Relaxed point defects in TiO2 (Pbcn)

Each is one defect in a periodic cell, named by the atoms that it adds and removes. Nearby atoms may have rearranged, and its site needn't be the most stable one. Unless it was free, the lattice is the bulk crystal's, which may come from another functional.

One O vacancy (O63Ti32, charge +2), relaxed in HSE06:
95
Lattice="9.0906 -5.5134 0 9.0906 5.5134 0 0 -5.5134 9.7876" pbc="T T T"
O 5.767 -3.406 0.391
O 10.31 -3.435 0.409
O 10.129 -0.666 0.393
O 14.687 -0.671 0.405
O 1.006 -0.61 0.419
O 5.571 -0.646 0.407
O 5.795 2.107 0.407
O 10.326 2.1 0.393
Ti 8.928 -4.57 0.987
Ti 2.244 -1.791 1.228
Ti 6.828 -1.782 1.223
Ti 11.347 -1.801 1.214
Ti 15.933 -1.805 1.23
Ti 4.555 0.967 1.212
Ti 9.095 0.967 1.229
Ti 13.61 0.973 1.201
O 7.876 -3.42 2.024
O 12.396 2.105 2.047
O 12.379 -3.446 2.073
O 8.065 -0.662 2.058
O 12.604 -0.668 2.059
O 3.469 -0.649 2.059
O 17.221 -0.609 2.067
O 7.865 2.109 2.073
O 5.609 -4.852 2.83
O 1.232 -2.057 2.845
O 5.795 -2.112 2.837
O 5.574 0.635 2.832
O 10.134 0.643 2.846
O 10.345 -2.162 2.869
O 14.9 -2.093 2.853
Ti 13.761 -0.833 3.607
Ti 6.879 -3.682 3.662
Ti 4.531 -0.982 3.657
Ti 9.108 -0.961 3.67
Ti 6.792 1.732 3.683
Ti 11.373 1.791 3.678
Ti 8.984 -6.618 3.756
Ti 11.63 -3.412 3.821
O 8.183 -4.87 4.383
O 12.61 -4.858 4.495
O 16.913 -2.185 4.536
O 3.311 -2.112 4.501
O 7.874 -2.123 4.483
O 8.053 0.622 4.505
O 12.621 0.676 4.498
O 12.49 -2.044 4.558
O 10.136 -6.17 5.231
O 5.615 -6.145 5.286
O 1.22 -3.408 5.282
O 5.821 -3.428 5.274
O 10.371 -3.4 5.27
O 14.856 -3.434 5.294
O 5.581 -0.674 5.284
O 10.146 -0.656 5.298
Ti 11.371 -7.304 6.118
Ti 13.622 -4.576 6.12
Ti 4.555 -4.525 6.126
Ti 9.134 -4.547 6.092
Ti 6.808 -1.807 6.104
Ti 9.079 0.977 6.124
Ti 6.779 -7.299 6.161
Ti 11.343 -1.743 6.209
O 8.057 -6.173 6.913
O 3.305 -3.406 6.946
O 7.881 -3.433 6.928
O 16.92 -3.413 6.949
O 8.062 -0.674 6.94
O 12.6 -6.184 6.953
O 12.401 -3.409 6.954
O 12.603 -0.623 6.955
O 5.751 -7.616 7.74
O 10.321 -7.629 7.734
O 1.024 -4.873 7.742
O 5.59 -4.857 7.739
O 10.14 -4.874 7.71
O 14.656 -4.878 7.744
O 5.793 -2.118 7.729
O 10.324 -2.126 7.747
Ti 15.787 -3.643 8.503
Ti 9.075 -1 8.524
Ti 9.081 -6.48 8.556
Ti 13.651 -6.515 8.58
Ti 4.495 -6.433 8.613
Ti 11.373 -3.753 8.565
Ti 2.249 -3.711 8.558
Ti 6.835 -3.737 8.55
O 17.075 -4.873 9.32
O 7.848 -7.617 9.386
O 12.395 -7.637 9.406
O 3.507 -4.862 9.389
O 8.063 -4.869 9.388
O 12.601 -4.882 9.395
O 7.866 -2.107 9.396
O 12.384 -2.098 9.385

One O vacancy (O63Ti32, charge +1, atomic moments summing to 0.9 μB), loosely relaxed in HSE06:
95
Lattice="9.0906 -5.5134 0 9.0906 5.5134 0 0 -5.5134 9.7876" pbc="T T T"
O 5.771 -3.418 0.394
O 10.37 -3.399 0.37
O 5.564 -0.654 0.408
O 10.129 -0.666 0.387
O 14.686 -0.67 0.4
O 1.048 -0.649 0.384
O 5.793 2.097 0.403
O 10.326 2.088 0.394
Ti 8.985 -4.512 1.092
Ti 2.246 -1.792 1.223
Ti 6.819 -1.794 1.24
Ti 11.357 -1.809 1.185
Ti 15.932 -1.801 1.231
Ti 4.555 0.958 1.2
Ti 9.092 0.962 1.226
Ti 13.601 0.968 1.192
O 12.397 2.094 2.048
O 7.809 -3.365 2.072
O 12.385 -3.448 2.07
O 8.061 -0.66 2.053
O 12.607 -0.673 2.054
O 3.462 -0.642 2.059
O 17.187 -0.635 2.073
O 7.864 2.1 2.071
O 5.599 -4.852 2.829
O 10.324 -2.188 2.842
O 1.227 -2.067 2.839
O 5.764 -2.096 2.849
O 5.574 0.639 2.831
O 10.134 0.635 2.839
O 14.89 -2.101 2.852
Ti 13.76 -0.833 3.607
Ti 8.976 -6.618 3.739
Ti 6.86 -3.672 3.666
Ti 4.517 -0.965 3.664
Ti 9.11 -0.968 3.664
Ti 6.791 1.734 3.68
Ti 11.369 1.788 3.678
Ti 11.628 -3.406 3.818
O 8.175 -4.867 4.379
O 12.607 -4.851 4.498
O 16.914 -2.183 4.533
O 3.301 -2.108 4.491
O 7.869 -2.114 4.489
O 8.054 0.622 4.491
O 12.616 0.676 4.496
O 12.485 -2.04 4.553
O 10.135 -6.167 5.226
O 5.618 -6.151 5.285
O 1.22 -3.41 5.276
O 5.802 -3.417 5.288
O 10.359 -3.403 5.266
O 14.858 -3.433 5.294
O 5.579 -0.665 5.286
O 10.146 -0.661 5.279
Ti 11.367 -7.302 6.113
Ti 9.128 -4.552 6.085
Ti 13.626 -4.57 6.126
Ti 4.557 -4.527 6.126
Ti 6.82 -1.791 6.111
Ti 9.078 0.963 6.119
Ti 6.77 -7.314 6.175
Ti 11.323 -1.748 6.232
O 8.057 -6.18 6.915
O 12.599 -6.178 6.945
O 3.317 -3.394 6.93
O 7.875 -3.439 6.921
O 16.929 -3.42 6.942
O 8.07 -0.677 6.916
O 12.393 -3.405 6.951
O 12.602 -0.628 6.958
O 5.763 -7.62 7.746
O 10.322 -7.619 7.722
O 1.042 -4.866 7.72
O 5.596 -4.859 7.736
O 10.136 -4.874 7.707
O 14.661 -4.876 7.738
O 5.8 -2.114 7.736
O 10.318 -2.117 7.746
Ti 6.837 -3.737 8.547
Ti 15.856 -3.705 8.546
Ti 4.51 -6.457 8.602
Ti 9.076 -6.487 8.552
Ti 13.663 -6.5 8.567
Ti 2.26 -3.716 8.55
Ti 11.359 -3.741 8.559
Ti 9.051 -0.943 8.595
O 17.09 -4.914 9.282
O 7.858 -7.632 9.398
O 12.417 -7.625 9.389
O 3.516 -4.865 9.381
O 8.061 -4.876 9.385
O 12.596 -4.878 9.386
O 7.865 -2.124 9.401
O 12.396 -2.112 9.385

One interstitial Ti atom (O64Ti33, charge +2), relaxed in r2SCAN:
97
Lattice="9.0906 -5.5134 0 9.0906 5.5134 0 0 -5.5134 9.7876" pbc="T T T"
O 5.769 -3.393 0.415
O 10.318 -3.384 0.409
O 1.056 -0.629 0.4
O 5.584 -0.619 0.372
O 10.115 -0.645 0.398
O 14.688 -0.627 0.395
O 5.757 2.149 0.431
O 10.331 2.129 0.395
Ti 9.113 -4.565 1.226
Ti 2.275 -1.796 1.223
Ti 6.834 -1.758 1.181
Ti 11.366 -1.776 1.224
Ti 4.525 0.949 1.209
Ti 9.105 0.952 1.197
Ti 13.626 0.954 1.247
Ti 15.894 -1.761 1.264
O 7.883 -3.363 2.011
O 12.41 -3.387 2.034
O 3.493 -0.63 2.042
O 8.04 -0.629 2.049
O 12.614 -0.646 2.046
O 7.871 2.121 2.026
O 12.397 2.129 2.05
O 17.145 -0.619 2.068
O 1.219 -2.098 2.841
O 5.768 -2.094 2.818
O 10.335 -2.101 2.839
O 5.582 0.629 2.819
O 10.125 0.65 2.825
O 5.592 -4.868 2.855
O 10.119 -4.856 2.86
O 14.885 -2.127 2.853
Ti 6.803 -3.589 3.541
Ti 11.386 -3.695 3.628
Ti 6.844 1.749 3.592
Ti 11.316 1.832 3.635
Ti 9.074 -6.464 3.66
Ti 9.087 -0.957 3.657
Ti 13.647 -0.958 3.656
Ti 4.509 -0.943 3.668
O 12.53 0.62 4.448
O 12.589 -4.878 4.488
O 8.007 -4.828 4.521
O 3.32 -2.124 4.506
O 7.853 -2.099 4.496
O 12.436 -2.11 4.494
O 16.966 -2.128 4.491
O 8.059 0.635 4.494
O 5.607 -6.199 5.326
O 10.166 -6.149 5.281
O 5.774 -3.45 5.282
O 14.865 -3.485 5.251
O 1.23 -3.401 5.29
O 10.362 -3.361 5.252
O 5.573 -0.665 5.279
O 10.135 -0.648 5.285
Ti 11.374 -7.343 6.138
Ti 6.821 -4.881 6.119
Ti 4.294 -4.608 6.082
Ti 9.339 -4.613 6.144
Ti 13.594 -4.603 6.129
Ti 15.911 -2.136 6.11
Ti 11.355 -1.83 6.096
Ti 6.82 -1.743 6.115
Ti 9.137 0.912 6.101
O 8.032 -6.204 6.905
O 12.594 -6.16 6.947
O 12.409 -3.404 6.942
O 12.566 -0.637 6.949
O 16.955 -3.482 6.975
O 3.279 -3.357 6.983
O 7.868 -3.447 6.95
O 8.065 -0.665 6.951
O 5.765 -7.641 7.737
O 10.293 -7.619 7.738
O 1.05 -4.875 7.742
O 14.671 -4.877 7.735
O 5.633 -4.822 7.712
O 5.786 -2.096 7.736
O 10.319 -2.124 7.725
O 10.195 -4.892 7.782
Ti 4.564 -6.465 8.568
Ti 9.081 -6.469 8.579
Ti 13.641 -6.467 8.577
Ti 15.884 -3.761 8.631
Ti 2.249 -3.69 8.601
Ti 11.41 -3.68 8.594
Ti 9.128 -0.941 8.563
Ti 6.839 -3.585 8.687
O 7.843 -7.637 9.378
O 12.394 -7.611 9.392
O 3.517 -4.854 9.369
O 8.048 -4.866 9.378
O 12.604 -4.861 9.407
O 17.148 -4.882 9.408
O 7.871 -2.089 9.414
O 12.419 -2.096 9.388

One interstitial Ti atom (O64Ti33), loosely relaxed in r2SCAN:
97
Lattice="9.0906 -5.5134 0 9.0906 5.5134 0 0 -5.5134 9.7876" pbc="T T T"
O 5.766 -3.402 0.412
O 10.315 -3.382 0.405
O 1.056 -0.629 0.396
O 5.585 -0.624 0.379
O 10.124 -0.644 0.414
O 14.69 -0.636 0.398
O 5.765 2.135 0.43
O 10.33 2.127 0.401
Ti 9.105 -4.575 1.221
Ti 2.269 -1.8 1.224
Ti 6.833 -1.782 1.195
Ti 11.366 -1.789 1.225
Ti 15.893 -1.782 1.249
Ti 4.538 0.939 1.215
Ti 9.103 0.951 1.196
Ti 13.624 0.951 1.247
O 7.882 -3.376 2.011
O 12.416 -3.387 2.035
O 3.496 -0.633 2.043
O 8.041 -0.636 2.046
O 12.608 -0.647 2.032
O 7.875 2.112 2.036
O 12.398 2.125 2.046
O 17.144 -0.626 2.051
O 1.218 -2.088 2.843
O 5.759 -2.093 2.819
O 10.333 -2.097 2.845
O 5.588 0.633 2.827
O 10.119 0.654 2.833
O 5.585 -4.868 2.855
O 10.121 -4.854 2.855
O 14.888 -2.129 2.851
Ti 11.384 -3.695 3.627
Ti 6.794 -3.598 3.56
Ti 13.634 -0.962 3.648
Ti 6.837 1.772 3.612
Ti 11.304 1.85 3.638
Ti 9.06 -6.442 3.671
Ti 4.51 -0.939 3.671
Ti 9.082 -0.944 3.661
O 12.522 0.624 4.429
O 12.585 -4.879 4.481
O 8.015 -4.844 4.526
O 3.32 -2.126 4.505
O 7.853 -2.102 4.491
O 12.424 -2.116 4.489
O 16.967 -2.128 4.49
O 8.056 0.637 4.495
O 5.576 -6.177 5.283
O 10.179 -6.161 5.277
O 14.861 -3.474 5.258
O 1.225 -3.403 5.294
O 5.774 -3.435 5.308
O 10.36 -3.372 5.253
O 5.577 -0.661 5.281
O 10.133 -0.652 5.289
Ti 6.823 -7.58 6.116
Ti 11.379 -7.347 6.143
Ti 6.819 -4.917 6.12
Ti 4.296 -4.615 6.065
Ti 13.617 -4.597 6.119
Ti 6.819 -1.761 6.117
Ti 11.351 -1.84 6.091
Ti 9.122 0.919 6.113
Ti 9.337 -4.629 6.153
O 8.066 -6.179 6.94
O 12.591 -6.162 6.945
O 7.87 -3.432 6.925
O 12.412 -3.404 6.939
O 8.061 -0.662 6.95
O 12.558 -0.644 6.943
O 16.956 -3.477 6.974
O 3.281 -3.366 6.98
O 5.758 -7.641 7.745
O 10.301 -7.624 7.74
O 1.055 -4.876 7.747
O 14.669 -4.874 7.743
O 5.617 -4.833 7.708
O 5.788 -2.097 7.743
O 10.318 -2.125 7.723
O 10.199 -4.882 7.799
Ti 4.566 -6.452 8.562
Ti 9.095 -6.472 8.591
Ti 13.644 -6.453 8.57
Ti 2.255 -3.688 8.601
Ti 11.417 -3.668 8.588
Ti 15.897 -3.74 8.617
Ti 9.124 -0.94 8.558
Ti 6.848 -3.597 8.658
O 7.84 -7.641 9.376
O 12.396 -7.61 9.388
O 3.515 -4.853 9.373
O 8.056 -4.866 9.379
O 12.609 -4.857 9.4
O 17.147 -4.882 9.399
O 7.886 -2.093 9.419
O 12.423 -2.091 9.387

One interstitial Ti atom (O64Ti33, charge +1, atomic moments summing to 0.9 μB), relaxed in r2SCAN:
97
Lattice="9.0906 -5.5134 0 9.0906 5.5134 0 0 -5.5134 9.7876" pbc="T T T"
O 5.771 -3.398 0.411
O 10.314 -3.384 0.409
O 1.056 -0.629 0.398
O 5.585 -0.623 0.377
O 10.122 -0.64 0.411
O 14.689 -0.634 0.396
O 5.762 2.14 0.43
O 10.333 2.129 0.398
Ti 9.103 -4.566 1.227
Ti 2.274 -1.794 1.224
Ti 6.831 -1.772 1.193
Ti 11.366 -1.781 1.224
Ti 4.536 0.948 1.209
Ti 9.104 0.956 1.197
Ti 13.625 0.957 1.243
Ti 15.898 -1.778 1.251
O 7.877 -3.371 2.012
O 12.414 -3.388 2.034
O 3.495 -0.631 2.044
O 8.04 -0.635 2.049
O 12.608 -0.641 2.032
O 7.87 2.114 2.032
O 12.396 2.129 2.047
O 17.144 -0.626 2.061
O 5.584 -4.87 2.849
O 1.22 -2.092 2.841
O 5.762 -2.097 2.819
O 10.333 -2.1 2.839
O 14.884 -2.129 2.846
O 5.586 0.631 2.822
O 10.12 0.653 2.83
O 10.119 -4.854 2.855
Ti 11.386 -3.698 3.628
Ti 6.794 -3.609 3.565
Ti 13.637 -0.966 3.645
Ti 6.837 1.764 3.611
Ti 11.307 1.84 3.637
Ti 9.068 -6.454 3.667
Ti 9.084 -0.952 3.661
Ti 4.512 -0.945 3.669
O 12.521 0.623 4.437
O 12.588 -4.879 4.485
O 8.026 -4.838 4.528
O 3.323 -2.127 4.508
O 7.853 -2.103 4.491
O 12.426 -2.113 4.489
O 16.97 -2.126 4.485
O 8.058 0.635 4.495
O 14.856 -3.48 5.247
O 10.364 -3.364 5.249
O 5.575 -6.176 5.281
O 10.175 -6.154 5.283
O 1.229 -3.402 5.293
O 5.768 -3.441 5.301
O 5.576 -0.665 5.277
O 10.131 -0.65 5.288
Ti 11.378 -7.341 6.141
Ti 6.819 -4.915 6.118
Ti 4.29 -4.605 6.074
Ti 13.613 -4.593 6.12
Ti 15.911 -2.079 6.116
Ti 6.822 -1.759 6.115
Ti 11.352 -1.832 6.092
Ti 9.119 0.92 6.111
Ti 9.344 -4.613 6.152
O 8.064 -6.178 6.947
O 12.598 -6.162 6.944
O 7.873 -3.438 6.93
O 12.41 -3.404 6.94
O 12.559 -0.641 6.944
O 16.965 -3.48 6.983
O 3.276 -3.359 6.985
O 8.064 -0.666 6.953
O 5.759 -7.638 7.747
O 10.302 -7.621 7.741
O 1.053 -4.877 7.744
O 14.671 -4.878 7.736
O 5.612 -4.83 7.705
O 5.786 -2.098 7.738
O 10.318 -2.126 7.724
O 10.205 -4.888 7.793
Ti 4.566 -6.456 8.562
Ti 9.091 -6.474 8.589
Ti 13.644 -6.463 8.573
Ti 2.249 -3.692 8.602
Ti 11.418 -3.674 8.591
Ti 15.893 -3.75 8.616
Ti 9.126 -0.944 8.563
Ti 6.843 -3.603 8.66
O 7.844 -7.64 9.384
O 12.396 -7.611 9.392
O 3.516 -4.853 9.373
O 8.055 -4.867 9.382
O 12.608 -4.859 9.401
O 17.145 -4.882 9.405
O 7.879 -2.094 9.412
O 12.417 -2.09 9.389

One interstitial Ti atom (O64Ti33, charge +4), loosely relaxed in HSE06:
97
Lattice="9.0906 -5.5134 0 9.0906 5.5134 0 0 -5.5134 9.7876" pbc="T T T"
O 10.321 2.125 0.343
O 5.769 -3.404 0.402
O 10.312 -3.408 0.395
O 10.131 -0.651 0.419
O 1.043 -0.636 0.408
O 5.591 -0.642 0.422
O 14.655 -0.636 0.385
O 5.799 2.106 0.383
Ti 2.295 -1.834 1.196
Ti 6.789 -1.836 1.239
Ti 15.884 -1.794 1.183
Ti 4.542 0.995 1.216
Ti 9.079 1.005 1.177
Ti 13.633 0.967 1.218
Ti 9.091 -4.51 1.252
Ti 11.379 -1.793 1.254
O 17.131 -0.651 2.017
O 3.49 -0.641 2.014
O 8.039 -0.637 2.027
O 7.861 2.106 2.041
O 12.403 2.112 2.034
O 7.851 -3.391 2.094
O 12.375 -3.407 2.053
O 12.607 -0.637 2.053
O 10.104 -4.886 2.839
O 1.234 -2.144 2.803
O 14.877 -2.11 2.818
O 10.128 0.642 2.827
O 5.555 0.656 2.832
O 5.592 -4.854 2.85
O 5.789 -2.101 2.867
O 10.322 -2.11 2.855
Ti 9.11 -0.838 3.514
Ti 9.053 -6.558 3.561
Ti 11.338 -3.741 3.626
Ti 4.484 -0.958 3.578
Ti 13.705 -0.929 3.618
Ti 6.826 1.768 3.64
Ti 6.843 -3.741 3.677
Ti 11.403 1.796 3.681
O 8.035 -4.907 4.501
O 12.543 -4.853 4.484
O 3.307 -2.124 4.479
O 12.45 -2.118 4.475
O 16.932 -2.133 4.486
O 8.066 0.642 4.49
O 12.604 0.64 4.524
O 7.9 -2.073 4.591
O 10.131 -6.265 5.242
O 5.495 -0.579 5.233
O 5.588 -6.162 5.292
O 1.245 -3.456 5.278
O 5.772 -3.358 5.299
O 10.256 -3.443 5.319
O 14.857 -3.412 5.278
O 10.135 -0.772 5.32
Ti 6.75 -7.388 6.074
Ti 11.424 -7.389 6.149
Ti 9.088 -5.022 6.112
Ti 4.567 -4.549 6.133
Ti 13.604 -4.547 6.087
Ti 9.088 -2.235 6.102
Ti 6.457 -1.758 6.136
Ti 11.706 -1.762 6.094
Ti 9.087 0.99 6.111
O 12.582 -6.163 6.933
O 16.927 -3.456 6.944
O 3.316 -3.411 6.945
O 7.92 -3.436 6.905
O 12.401 -3.357 6.928
O 8.036 -0.777 6.9
O 8.04 -6.265 6.981
O 3.581 -6.094 6.992
O 10.27 -2.073 7.636
O 5.773 -7.638 7.743
O 10.328 -7.648 7.735
O 1.016 -4.871 7.731
O 5.63 -4.854 7.739
O 10.138 -4.907 7.726
O 14.661 -4.875 7.697
O 5.72 -2.12 7.753
Ti 11.328 -3.74 8.547
Ti 15.862 -3.724 8.541
Ti 4.602 -6.473 8.643
Ti 13.554 -6.439 8.607
Ti 2.255 -3.746 8.582
Ti 6.834 -3.741 8.593
Ti 9.118 -6.56 8.661
Ti 9.071 -0.849 8.704
O 7.847 -7.658 9.421
O 12.383 -7.622 9.405
O 3.527 -4.856 9.391
O 8.068 -4.886 9.382
O 12.58 -4.855 9.374
O 17.135 -4.873 9.393
O 7.85 -2.109 9.369
O 12.383 -2.099 9.357

One interstitial Ti atom (O64Ti33, charge +3, atomic moments summing to 0.9 μB), relaxed in HSE06:
97
Lattice="9.0906 -5.5134 0 9.0906 5.5134 0 0 -5.5134 9.7876" pbc="T T T"
O 5.775 -3.403 0.417
O 10.322 -3.394 0.414
O 1.047 -0.638 0.403
O 5.581 -0.626 0.364
O 10.11 -0.646 0.388
O 14.682 -0.641 0.398
O 5.769 2.134 0.422
O 10.339 2.124 0.39
Ti 9.117 -4.568 1.232
Ti 2.275 -1.784 1.222
Ti 11.365 -1.755 1.222
Ti 6.832 -1.747 1.183
Ti 4.522 0.945 1.209
Ti 9.108 0.967 1.19
Ti 15.897 -1.748 1.262
Ti 13.622 0.967 1.253
O 7.871 -3.379 2.023
O 12.409 -3.393 2.029
O 3.5 -0.638 2.041
O 8.047 -0.64 2.045
O 7.865 2.112 2.027
O 12.619 -0.646 2.055
O 17.148 -0.626 2.08
O 12.391 2.125 2.053
O 1.222 -2.091 2.847
O 5.777 -2.097 2.824
O 10.344 -2.093 2.837
O 14.888 -2.119 2.846
O 5.58 0.631 2.814
O 10.12 0.658 2.824
O 5.584 -4.857 2.856
O 10.117 -4.848 2.862
Ti 6.8 -3.595 3.526
Ti 11.403 -3.704 3.606
Ti 6.848 1.732 3.584
Ti 11.302 1.831 3.627
Ti 9.066 -6.48 3.668
Ti 4.508 -0.954 3.677
Ti 9.083 -0.973 3.653
Ti 13.656 -0.973 3.654
O 12.598 -4.868 4.483
O 8.005 -4.818 4.543
O 3.305 -2.105 4.511
O 7.843 -2.095 4.495
O 12.437 -2.095 4.491
O 16.961 -2.129 4.494
O 8.064 0.637 4.491
O 12.544 0.641 4.468
O 5.622 -6.208 5.319
O 10.144 -6.131 5.292
O 5.766 -3.475 5.294
O 14.873 -3.489 5.256
O 1.229 -3.403 5.291
O 10.385 -3.356 5.254
O 5.572 -0.676 5.281
O 10.133 -0.65 5.286
Ti 11.36 -7.315 6.135
Ti 6.818 -4.906 6.117
Ti 4.252 -4.563 6.089
Ti 9.386 -4.563 6.139
Ti 13.586 -4.603 6.138
Ti 15.911 -2.175 6.115
Ti 11.369 -1.801 6.096
Ti 6.819 -1.742 6.115
Ti 9.143 0.91 6.091
O 8.016 -6.209 6.912
O 12.596 -6.164 6.943
O 7.872 -3.474 6.936
O 12.411 -3.402 6.939
O 8.067 -0.676 6.95
O 12.585 -0.619 6.94
O 16.947 -3.489 6.973
O 3.256 -3.354 6.977
O 5.767 -7.643 7.736
O 10.293 -7.608 7.739
O 1.041 -4.867 7.746
O 14.667 -4.875 7.738
O 5.633 -4.817 7.689
O 5.795 -2.096 7.736
O 10.333 -2.106 7.719
O 10.184 -4.872 7.761
Ti 4.572 -6.481 8.564
Ti 9.073 -6.486 8.578
Ti 13.647 -6.485 8.578
Ti 15.88 -3.779 8.645
Ti 2.235 -3.704 8.623
Ti 11.427 -3.683 8.602
Ti 9.13 -0.953 8.554
Ti 6.838 -3.595 8.702
O 7.84 -7.63 9.384
O 12.386 -7.605 9.393
O 8.055 -4.857 9.375
O 12.61 -4.855 9.406
O 17.15 -4.881 9.416
O 3.522 -4.848 9.369
O 7.86 -2.096 9.406
O 12.415 -2.091 9.383

One interstitial Ti atom (O64Ti33, charge +2), loosely relaxed in HSE06:
97
Lattice="9.0906 -5.5134 0 9.0906 5.5134 0 0 -5.5134 9.7876" pbc="T T T"
O 5.777 -3.403 0.412
O 10.327 -3.4 0.405
O 10.112 -0.652 0.397
O 1.049 -0.64 0.401
O 5.577 -0.63 0.375
O 14.681 -0.639 0.397
O 5.765 2.139 0.431
O 10.336 2.119 0.394
Ti 9.116 -4.556 1.226
Ti 2.275 -1.789 1.221
Ti 11.365 -1.771 1.223
Ti 6.834 -1.748 1.181
Ti 4.521 0.958 1.213
Ti 9.103 0.965 1.197
Ti 13.626 0.964 1.245
Ti 15.895 -1.75 1.263
O 7.875 -3.374 2.014
O 12.402 -3.399 2.038
O 12.616 -0.653 2.047
O 3.498 -0.642 2.043
O 8.047 -0.638 2.047
O 7.863 2.111 2.032
O 12.394 2.119 2.047
O 17.151 -0.629 2.069
O 1.225 -2.095 2.843
O 5.777 -2.089 2.817
O 10.338 -2.094 2.837
O 5.58 0.639 2.82
O 10.121 0.657 2.825
O 5.585 -4.857 2.851
O 10.116 -4.849 2.858
O 14.886 -2.113 2.85
Ti 6.801 -3.597 3.538
Ti 11.381 -3.704 3.635
Ti 6.843 1.743 3.597
Ti 11.321 1.816 3.635
Ti 9.078 -6.479 3.66
Ti 4.511 -0.953 3.669
Ti 9.086 -0.967 3.658
Ti 13.644 -0.965 3.658
O 12.598 -4.87 4.485
O 8.004 -4.82 4.511
O 3.313 -2.111 4.5
O 7.849 -2.09 4.494
O 12.43 -2.099 4.493
O 16.962 -2.12 4.492
O 8.063 0.643 4.491
O 12.545 0.63 4.452
O 5.613 -6.204 5.321
O 10.156 -6.158 5.284
O 14.874 -3.482 5.263
O 1.235 -3.412 5.289
O 5.773 -3.44 5.27
O 10.369 -3.369 5.258
O 5.573 -0.668 5.281
O 10.128 -0.652 5.288
Ti 11.377 -7.335 6.134
Ti 6.82 -4.862 6.118
Ti 4.32 -4.612 6.086
Ti 9.314 -4.613 6.14
Ti 13.592 -4.593 6.13
Ti 15.912 -2.126 6.113
Ti 11.352 -1.82 6.096
Ti 6.819 -1.733 6.116
Ti 9.137 0.921 6.1
O 8.029 -6.207 6.908
O 12.6 -6.165 6.941
O 12.405 -3.411 6.941
O 12.576 -0.646 6.947
O 16.947 -3.482 6.968
O 3.273 -3.367 6.975
O 7.866 -3.437 6.962
O 8.066 -0.668 6.95
O 5.768 -7.634 7.739
O 10.3 -7.612 7.737
O 1.042 -4.868 7.744
O 14.667 -4.869 7.738
O 5.635 -4.818 7.72
O 5.79 -2.089 7.737
O 10.325 -2.111 7.729
O 10.181 -4.882 7.776
Ti 4.56 -6.481 8.569
Ti 9.087 -6.478 8.576
Ti 13.642 -6.48 8.573
Ti 15.885 -3.768 8.632
Ti 2.258 -3.703 8.594
Ti 11.407 -3.697 8.592
Ti 9.128 -0.952 8.561
Ti 6.838 -3.596 8.691
O 7.842 -7.625 9.38
O 12.391 -7.606 9.394
O 8.054 -4.857 9.38
O 12.608 -4.856 9.403
O 17.15 -4.873 9.409
O 3.522 -4.85 9.374
O 7.861 -2.086 9.413
O 12.412 -2.095 9.386

One interstitial Ti atom (O64Ti33, charge +1, atomic moments summing to 0.9 μB), loosely relaxed in HSE06:
97
Lattice="9.0906 -5.5134 0 9.0906 5.5134 0 0 -5.5134 9.7876" pbc="T T T"
O 5.781 -3.408 0.413
O 10.323 -3.399 0.406
O 1.05 -0.642 0.402
O 5.58 -0.635 0.382
O 10.122 -0.642 0.412
O 14.682 -0.645 0.394
O 5.768 2.131 0.426
O 10.337 2.12 0.396
Ti 9.104 -4.555 1.231
Ti 2.274 -1.789 1.223
Ti 6.832 -1.763 1.195
Ti 11.365 -1.773 1.223
Ti 15.896 -1.767 1.247
Ti 4.535 0.96 1.211
Ti 9.102 0.972 1.201
Ti 13.626 0.97 1.238
O 7.87 -3.382 2.021
O 12.407 -3.398 2.038
O 3.498 -0.643 2.042
O 8.047 -0.645 2.049
O 12.607 -0.643 2.032
O 7.859 2.106 2.031
O 12.394 2.12 2.046
O 17.148 -0.635 2.062
O 5.579 -4.853 2.842
O 1.228 -2.093 2.841
O 5.773 -2.093 2.824
O 10.336 -2.092 2.837
O 14.879 -2.114 2.84
O 5.581 0.635 2.819
O 10.117 0.66 2.833
O 10.117 -4.847 2.854
Ti 11.384 -3.708 3.633
Ti 6.793 -3.619 3.567
Ti 13.634 -0.968 3.646
Ti 6.831 1.751 3.614
Ti 11.312 1.822 3.641
Ti 9.071 -6.478 3.662
Ti 4.51 -0.956 3.668
Ti 9.087 -0.964 3.663
O 12.532 0.637 4.445
O 12.591 -4.876 4.48
O 8.024 -4.829 4.516
O 3.314 -2.114 4.503
O 7.848 -2.094 4.493
O 12.421 -2.1 4.486
O 16.97 -2.122 4.466
O 8.06 0.641 4.492
O 14.847 -3.499 5.234
O 5.577 -6.154 5.256
O 10.157 -6.163 5.288
O 1.231 -3.409 5.292
O 5.772 -3.436 5.291
O 10.373 -3.369 5.253
O 5.573 -0.675 5.278
O 10.126 -0.658 5.29
Ti 6.82 -7.575 6.115
Ti 11.378 -7.332 6.139
Ti 6.819 -4.899 6.12
Ti 4.315 -4.607 6.083
Ti 9.32 -4.608 6.144
Ti 13.615 -4.58 6.116
Ti 11.35 -1.819 6.091
Ti 6.821 -1.744 6.116
Ti 9.115 0.934 6.114
O 12.602 -6.172 6.94
O 7.869 -3.432 6.941
O 12.41 -3.408 6.939
O 12.575 -0.651 6.942
O 8.065 -6.155 6.972
O 16.973 -3.498 6.996
O 3.27 -3.368 6.98
O 8.066 -0.674 6.954
O 10.308 -7.614 7.744
O 1.049 -4.874 7.748
O 14.669 -4.872 7.737
O 5.609 -4.824 7.717
O 5.791 -2.093 7.737
O 10.325 -2.113 7.727
O 5.76 -7.635 7.764
O 10.194 -4.875 7.784
Ti 4.564 -6.48 8.569
Ti 9.097 -6.481 8.588
Ti 13.642 -6.477 8.568
Ti 15.898 -3.761 8.615
Ti 2.255 -3.707 8.597
Ti 11.415 -3.691 8.586
Ti 9.128 -0.955 8.564
Ti 6.845 -3.618 8.659
O 7.849 -7.626 9.391
O 12.393 -7.605 9.394
O 8.061 -4.855 9.388
O 12.613 -4.853 9.395
O 17.149 -4.877 9.411
O 3.52 -4.848 9.378
O 7.867 -2.089 9.407
O 12.409 -2.092 9.388
